Relaxed structures: amorphous Hf55Lu34Al11 oxide

A learned potential made each cell by melting and quenching, and DFT then relaxed it at 0 K.

A cell of the glass, with its volume free (Al4Hf20Lu12O64), relaxed in r2SCAN+rVV10:
100
Lattice="10.8892 0 0 0 10.8892 0 0 0 10.8892" pbc="T T T"
O 6.469 0.488 0.293
Hf 2.33 2.049 0.544
O 6.234 4.621 0.494
Al 3.325 5.24 0.474
O 1.795 6.067 0.572
O 6.69 8.854 0.636
O 9.21 7.847 0.695
O 4.379 2.445 0.811
Al 5.279 9.972 0.798
Lu 10.368 3.48 0.919
O 1.328 8.73 1.054
O 9.334 10.315 1.132
Hf 8.206 1.039 1.199
Lu 5.737 6.822 1.155
O 4.119 8.521 1.182
O 9.787 5.42 1.423
Hf 0.185 7.017 1.567
O 1.426 3.272 1.831
O 1.886 0.6 1.859
Hf 5.633 3.571 2.107
O 4.161 5.159 2.05
Hf 8.273 8.803 2.222
O 4.569 10.826 2.194
O 9.541 2.094 2.375
Hf 2.662 9.637 2.38
O 6.912 1.984 2.516
O 6.9 7.341 2.937
O 7.314 10.377 3.035
O 7.258 4.349 3.153
O 1.177 6.544 3.159
O 9.638 7.742 3.275
Lu 0.618 1.769 3.562
Hf 5.759 0.648 3.694
O 4.57 2.491 3.7
Lu 2.678 5.178 3.698
O 3.95 8.924 3.883
O 1.408 9.27 3.888
Lu 8.38 5.967 4.043
Hf 8.372 2.754 4.1
O 10.254 3.639 4.296
O 1.962 3.346 4.638
Lu 5.444 7.588 4.723
O 2.036 0.641 4.818
O 9.694 1.107 4.791
O 4.151 6.005 4.997
Lu 0.275 7.695 4.972
O 6.971 1.704 5.169
O 4.636 0.236 5.336
Hf 3.401 2.013 5.365
Hf 2.833 9.683 5.442
O 1.627 5.923 5.503
O 7.878 4.078 5.684
O 9.899 5.892 5.663
O 7.345 7.035 5.673
Hf 0.461 4.338 5.877
O 9.76 9.052 6.235
Hf 9.144 0.158 6.406
O 1.79 8.279 6.367
O 4.36 8.323 6.435
O 7.337 10.014 6.439
O 4.657 2.99 6.627
Hf 3.063 6.67 6.804
Hf 6.701 2.717 6.989
Al 8.717 5.066 6.982
O 2.124 2.33 7.103
Hf 8.149 8.196 7.129
O 10.061 3.901 7.305
O 3.097 10.593 7.319
Lu 5.347 10.081 7.407
O 8.33 1.664 7.534
O 10.68 0.608 7.747
O 1.827 4.826 7.668
O 4.42 5.401 7.882
O 8.866 6.503 8.037
O 5.898 1.117 8.149
O 7.376 4.389 8.141
Hf 3.386 3.537 8.196
Hf 1.718 0.622 8.378
O 6.351 8.423 8.359
O 2.439 7.124 8.708
Lu 9.873 2.425 8.832
O 8.707 9.09 9.115
O 5.22 3.336 9.245
Hf 5.845 5.226 9.317
O 3.188 1.673 9.437
Hf 1.242 5.644 9.462
O 1.459 9.954 9.576
O 10.487 4.447 9.831
Al 7.232 8.481 9.859
Hf 5.159 1.405 9.961
O 0.046 7.176 10.028
O 2.653 4.133 10.148
O 4.475 10.226 10.061
O 0.717 1.876 10.182
Lu 9.085 6.086 10.196
O 7.038 6.727 10.222
Lu 2.912 8.518 10.211
O 4.372 6.308 10.447
Lu 10.445 9.337 10.359
O 8.772 2.299 10.692

A cell of the glass, with its volume free (Al4Hf20Lu12O64), relaxed in r2SCAN+rVV10:
100
Lattice="11.0958 0 0 0 11.0958 0 0 0 11.0958" pbc="T T T"
O 10.146 7.49 0.024
O 2.66 0.965 0.052
O 9.265 4.468 0.116
Hf 7.248 4.628 0.114
Lu 4.149 7.435 0.175
O 1.944 6.882 0.264
Hf 4.796 0.984 0.413
Lu 7.987 8.098 0.815
Hf 2.123 10.183 0.772
O 6.724 0.867 0.875
O 2.43 4.032 0.857
Hf 1.435 2.297 0.959
O 5.848 8.674 0.955
O 10.553 2.799 1.322
Hf 0.386 7.328 1.516
O 6.778 3.61 1.707
Lu 4.501 4.22 1.736
O 8.016 5.998 1.677
O 0.647 0.353 1.885
O 4.034 10.721 1.905
O 4.187 6.397 2.035
O 1.769 8.764 2.144
Hf 9.574 4.522 2.233
O 0.167 5.504 2.237
O 4.862 2.068 2.315
O 8.601 0.568 2.625
Hf 6.98 1.777 2.846
O 10.39 8.472 2.769
Hf 10.253 1.473 2.944
Hf 5.62 9.324 2.86
O 2.111 2.324 2.987
O 7.263 8.165 3.088
O 8.656 2.966 3.389
Al 7.444 6.422 3.36
Hf 3.597 1.042 3.515
O 3.649 4.349 3.715
Hf 0.624 9.705 3.677
O 6.004 11.066 3.792
O 10.882 3.359 3.884
O 8.871 5.564 4.004
O 6.021 5.697 4.039
Hf 3.917 6.438 4.042
O 2.411 10.634 3.976
Hf 1.66 4.2 4.219
O 4.359 8.498 4.186
O 1.882 6.213 4.431
O 10.827 0.284 4.51
O 6.495 2.3 4.872
Hf 9.277 3.986 5.246
O 1.059 8.894 5.413
O 4.04 0.923 5.467
Lu 3.322 9.752 5.746
Lu 5.73 4.363 5.823
O 8.334 10.928 5.825
O 2.209 3.438 5.915
O 4.243 5.958 5.939
Hf 6.503 0.517 5.993
O 10.857 4.898 5.999
Lu 0.462 6.957 6.269
Hf 10.13 0.51 6.392
O 9.411 2.333 6.474
O 7.757 4.34 6.583
O 5.341 10.153 6.872
Hf 3.087 1.945 6.977
O 0.902 1.578 7.147
O 4.898 2.894 7.289
O 3.099 8.623 7.536
O 1.638 5.895 7.584
O 7.188 1.174 7.841
Lu 0.839 3.909 7.787
Lu 3.591 6.606 7.797
O 3.039 0.134 7.991
O 10.337 7.476 8.037
Hf 8.109 2.934 8.1
O 5.533 5.429 8.09
O 10.447 10.718 8.133
O 9.817 3.964 8.618
O 2.751 3.028 8.674
Hf 4.387 9.775 8.697
Lu 1.162 0.532 9.046
Hf 4.617 3.827 9.134
O 5.179 7.885 9.18
Al 6.203 6.484 9.306
O 6.809 3.676 9.472
Lu 9.899 5.993 9.479
Lu 10.205 9.089 9.452
O 3.416 5.447 9.701
O 5.379 0.123 9.774
O 8.897 1.993 9.86
Lu 7.537 0.374 10.015
O 0.518 4.753 10.017
O 7.816 6.525 9.958
O 0.526 2.166 10.195
Al 10.179 3.157 10.337
O 8.384 9.594 10.396
O 3.408 9.4 10.543
O 0.74 9.981 10.46
Al 2.003 5.247 10.725
O 4.715 2.905 10.91
O 5.601 5.719 10.897

A cell of the glass, with its volume free (Al4Hf20Lu12O64), relaxed in r2SCAN+rVV10:
100
Lattice="10.9994 0 0 0 10.9994 0 0 0 10.9994" pbc="T T T"
O 10.29 1.043 0.115
Hf 2.219 2.711 0.148
O 1.783 6.493 0.247
Hf 8.124 7.911 0.217
Al 5.462 1.331 0.254
Hf 7.282 4.205 0.433
Hf 3.671 5.57 0.54
O 6.868 2.245 0.684
O 5.371 10.737 0.944
O 4.045 2.03 1.056
O 5.524 4.953 1.094
Lu 0.198 8.245 1.202
O 7.907 6.106 1.275
O 6.324 8.187 1.414
O 9.183 8.974 1.368
Lu 2.837 10.997 1.452
O 2.621 4.081 1.679
O 0.851 10.229 1.684
Al 10.925 0.751 1.799
O 1.405 1.784 1.818
O 10.741 5.709 1.759
O 8.582 3.709 1.962
O 3.751 9.081 1.994
O 3.702 6.375 2.51
Lu 5.975 6.376 2.664
Hf 5.759 9.682 2.814
O 9.608 0.935 2.918
Lu 7.704 2.005 2.905
Hf 9.15 5.372 2.938
Hf 3.924 2.736 3.036
Lu 1.443 5.265 3.112
O 1.183 7.522 3.113
O 3.831 0.711 3.24
O 5.766 3.27 3.267
O 7.041 10.988 3.394
Hf 3.049 8.077 3.589
O 6.594 8.102 3.961
O 7.326 5.436 4.052
O 9.347 7.118 4.071
O 10.487 4.387 4.165
O 2.867 3.947 4.376
O 10.784 9.635 4.356
O 4.54 9.671 4.502
Lu 8.932 10.537 4.479
Al 3.905 0.335 5.024
O 4.128 7.025 5.026
O 7.84 2.33 5.089
Hf 0.035 7.821 5.088
O 1.185 6.1 5.234
O 2.198 8.9 5.244
O 2.209 1.028 5.338
O 4.604 2.009 5.27
Lu 6.226 3.714 5.419
Hf 7.646 7.166 5.409
O 9.883 0.661 6.038
Lu 0.802 10.586 6.044
Hf 2.842 2.747 6.109
Hf 10.736 4.728 6.101
O 8.601 8.849 6.122
Lu 2.97 5.759 6.351
Hf 4.268 8.644 6.368
O 6.96 5.567 6.532
O 9.839 6.483 6.504
O 1.436 4.015 6.791
O 6.17 8.303 6.842
O 3.928 10.631 6.803
O 4.377 4.2 6.861
Hf 8.51 1.777 6.987
O 0.299 8.611 6.97
O 9.307 3.809 7.213
O 7.303 0.217 7.362
O 6.76 3.033 7.573
O 3.29 7.403 7.568
Hf 7.58 9.391 7.862
O 3.239 2.245 8.003
O 1.265 0.093 8.116
Hf 7.825 4.907 8.183
Hf 10.201 7.601 8.334
Hf 4.937 3.288 8.648
O 8.285 6.841 8.591
Hf 3.236 0.335 8.665
O 9.689 1.479 8.711
O 0.676 6.299 8.701
O 9.451 9.557 8.789
Lu 2.327 7.704 9.441
O 5.02 1.395 9.545
O 3.58 9.555 9.466
Hf 10.887 10.78 9.529
O 6.352 4.56 9.57
O 6.984 8.972 9.815
Al 9.949 2.512 10.092
O 3.551 4.03 10.107
O 8.947 4.027 10.089
O 0.735 9.05 10.108
O 0.513 3.327 10.296
O 2.236 0.814 10.425
O 4.224 7.038 10.354
O 9.9 7.221 10.512
Lu 0.01 5.406 10.603
Lu 5.104 8.91 10.758

A cell of the glass, with its volume free (Al4Hf19Lu12O62), relaxed in r2SCAN+rVV10:
97
Lattice="10.8332 0 0 0 10.8332 0 0 0 10.8332" pbc="T T T"
O 8.098 7.936 0.15
Al 5.3 10.619 0.116
Hf 9.768 1.355 0.337
O 5.107 8.915 0.408
O 2.631 2.809 0.807
O 2.061 5.426 0.785
Hf 9.102 6.327 0.766
Lu 4.178 4.326 1.079
O 1.926 9.477 1.256
Lu 2.672 0.62 1.365
O 10.558 7.857 1.414
Hf 1.755 7.492 1.516
O 8.461 0.74 1.747
Hf 0.783 4.03 1.706
O 3.813 7.165 1.734
Lu 8.749 9.361 1.683
O 4.859 0.192 1.806
O 10.71 2.143 2.024
O 5.738 3.091 2.101
O 10.272 5.364 2.218
Hf 5.084 8.703 2.468
O 6.846 9.504 2.622
O 8.382 6.997 2.738
Lu 6.671 0.943 2.867
O 3.965 4.644 3.231
O 2.271 1.037 3.492
O 1.466 7.015 3.459
O 9.858 9.298 3.562
O 1.229 3.748 3.68
Hf 10.276 7.285 3.717
O 3.651 9.18 3.729
Hf 5.896 4.09 3.849
O 5.653 7.061 3.799
Lu 0.179 1.761 4.043
Lu 3.402 6.572 4.224
Al 7.368 6.818 4.193
O 7.015 2.495 4.4
Lu 3.15 2.94 4.504
Al 3.2 10.686 4.467
O 4.643 0.871 4.71
O 7.426 5.095 4.699
O 7.587 10.784 4.762
O 10.302 5.914 5.251
O 8.486 7.673 5.261
O 9.874 3.175 5.385
Hf 9.128 9.736 5.434
O 4.938 3.622 5.556
O 10.361 0.463 5.656
O 2.597 5 5.712
O 0.171 8.364 5.671
O 1.545 2.474 5.834
Hf 0.662 4.429 5.828
Hf 8.029 3.409 5.927
O 2.252 10.539 5.924
O 3.293 7.714 6.036
Hf 6.106 0.48 6.053
O 6.06 9.391 6.623
O 7.525 1.692 6.921
Hf 1.781 8.798 6.862
Hf 9.784 7.118 7.007
Hf 0.842 1.029 7.101
O 5.664 6.043 7.09
Hf 4.901 7.92 7.264
Lu 4.097 4.584 7.44
O 9.089 9.133 7.399
O 0.099 5.196 7.646
O 5.144 0.957 7.754
O 7.914 4.219 7.753
O 2.568 1.463 8.183
O 0.664 7.604 8.154
O 3.572 9.303 8.196
O 0.94 10.17 8.159
O 0.103 2.379 8.348
O 8.331 6.797 8.322
Al 3.761 0.218 8.496
O 3.492 6.533 8.531
Lu 6.734 2.051 8.884
O 5.538 3.849 8.886
O 2.389 4.218 8.917
Hf 6.706 5.627 8.978
O 5.903 7.723 9.073
Lu 9.595 4.106 9.167
Hf 1.465 6.019 9.237
Lu 7.802 9.018 9.175
Hf 1.728 2.493 9.717
O 6.676 0.018 9.929
O 8.562 2.304 9.956
O 3.847 0.463 10.241
O 10.543 5.927 10.216
Lu 0.709 9.487 10.151
Hf 4.249 7.365 10.326
O 2.132 7.682 10.313
O 8.011 5.054 10.474
O 9.553 10.19 10.525
O 0.986 0.763 10.676
O 0.102 3.317 10.713
O 5.265 5.733 10.679

A cell of the glass, with its volume free (Al4Hf20Lu12O64), relaxed in r2SCAN+rVV10:
100
Lattice="10.9548 0 0 0 10.9548 0 0 0 10.9548" pbc="T T T"
Hf 0.338 5.003 0.093
O 2.455 5.169 0.141
Hf 9.711 7.565 0.085
O 5.434 8.984 0.095
O 10.597 9.339 0.317
O 2.986 8.176 0.5
Hf 3.618 10.059 0.542
O 4.658 3.331 0.581
O 5.346 0.56 0.691
Al 6.436 4.315 0.704
Lu 7.193 10.1 0.729
O 5.147 5.6 0.928
Al 0.386 10.802 0.931
O 8.044 8.087 1.045
O 9.953 3.658 1.078
O 7.168 2.797 1.363
O 10.244 6.216 1.446
O 7.664 5.291 1.551
Lu 4.796 7.549 1.641
O 10.632 1.255 1.726
O 1.911 10.461 1.676
Hf 3.481 4.608 1.896
O 1.864 3.494 2.484
O 4.406 9.606 2.474
Hf 8.513 3.736 2.594
Lu 5.786 1.554 2.745
Al 0.452 2.42 2.836
Hf 8.179 6.894 2.771
O 3.446 6.358 2.907
O 7.095 10.628 2.88
O 6.403 7.72 3.175
O 3.779 1.247 3.337
O 4.736 3.748 3.292
O 9.582 7.96 3.576
O 10.206 3.361 3.686
Lu 2.744 10.445 3.666
O 7.482 2.575 4.041
O 1.25 1.427 4.122
O 8.118 5.191 4.072
Hf 5.908 9.415 4.23
Lu 2.95 2.825 4.442
O 1.327 7.425 4.783
O 5.747 0.414 4.864
Hf 3.184 6.841 4.875
O 10.099 10.516 4.883
Lu 8.177 0.523 4.955
Lu 6.083 4.307 4.972
Hf 10.684 8.574 5.034
O 3.973 8.941 4.95
O 2.7 4.91 5.343
O 5.262 6.26 5.321
O 1.488 9.932 5.448
O 7.481 9.293 5.546
Lu 9.268 3.855 5.619
Hf 0.441 0.833 5.901
O 4.568 2.953 5.949
O 9.731 1.857 6.047
O 9.785 7.804 6.626
Hf 5.28 1.265 6.651
O 1.687 2.558 6.7
O 7.379 4.018 6.72
O 7.277 1.048 6.797
O 3.671 0.211 6.862
O 3.378 7.436 6.956
Hf 2.754 9.418 7.014
Hf 2.732 4.245 7.221
O 9.841 5.013 7.276
Hf 5.367 6.73 7.263
O 5.795 8.698 7.468
Hf 7.941 8.667 7.503
O 1.056 0.084 7.716
O 4.547 4.96 7.714
O 9.086 10.431 7.812
O 7.371 6.604 7.852
O 1.146 8.404 8.088
O 1.607 5.574 8.163
Hf 10.709 6.6 8.151
Hf 8.079 4.659 8.503
Hf 7.767 0.763 8.713
O 5.771 1.342 8.742
Lu 1.657 1.76 8.936
O 3.406 3.07 8.99
Lu 10.732 9.853 9.003
O 8.661 2.649 9.103
O 9.386 8.082 9.068
O 3.613 9.416 9.077
Al 5.357 8.86 9.25
O 7.01 9.775 9.24
O 4.791 7.039 9.322
Lu 2.563 7.443 9.502
O 9.564 5.551 9.759
O 0.422 3.254 9.937
O 6.553 4.408 9.877
Lu 4.409 4.95 9.854
O 0.573 6.876 10.155
O 0.26 0.653 10.257
Hf 4.598 1.822 10.256
O 2.976 0.751 10.371
O 8.508 0.548 10.675
Hf 9.826 2.139 10.751
